Relaxed point defects in Mo2C (Pbcn)

Each is one defect in a periodic cell, named by the atoms that it adds and removes. Nearby atoms may have rearranged, and its site needn't be the most stable one. Unless it was free, the lattice is the bulk crystal's, which may come from another functional.

U in place of one Mo atom (C16Mo31U, net moment 1.3 μB), relaxed in r2SCAN:
48
Lattice="-4.7212 6.0534 5.2114 -4.7212 6.0534 -5.2114 -4.7212 -6.0534 -5.2114" pbc="T T T"
Mo -8.216 -0.791 -7.355
Mo -8.229 2.322 -7.365
C -7.073 0.753 -6.527
C -9.427 3.784 -6.491
Mo -6.001 -3.705 -5.585
Mo -5.871 -0.74 -5.638
Mo -10.644 2.282 -5.623
Mo -5.904 2.277 -5.638
Mo -10.557 5.308 -5.649
Mo -5.968 5.27 -5.65
Mo -8.277 0.741 -4.817
Mo -8.227 3.744 -4.782
C -7.072 -0.731 -3.944
C -9.44 2.258 -3.909
C -4.729 2.302 -3.914
C -11.718 5.226 -3.897
C -7.101 5.322 -3.886
C -4.796 -3.653 -3.829
Mo -5.863 0.743 -3.057
Mo -5.936 -2.243 -2.979
Mo -10.634 3.721 -3.008
Mo -5.905 3.807 -3.019
Mo -10.564 6.75 -3.009
Mo -5.922 6.819 -3.006
Mo -8.295 -0.758 -2.248
Mo -3.557 -0.722 -2.201
Mo -8.184 2.328 -2.23
Mo -3.531 2.286 -2.204
Mo -8.294 5.315 -2.174
Mo -8.255 8.348 -2.191
C -7.013 0.73 -1.384
C -2.37 0.768 -1.295
C -9.436 3.747 -1.3
C -4.729 3.759 -1.295
C -7.089 6.808 -1.295
C -9.448 9.832 -1.317
Mo -5.913 2.295 -0.426
Mo -5.871 5.322 -0.43
U -8.436 0.68 0.383
Mo -3.584 0.729 0.419
Mo -8.273 3.832 0.433
Mo -3.52 3.774 0.429
Mo -8.273 6.792 0.423
Mo -8.188 9.749 0.391
C -4.74 2.268 1.303
C -7.046 5.326 1.309
Mo -5.95 3.733 2.182
Mo -5.863 6.775 2.22
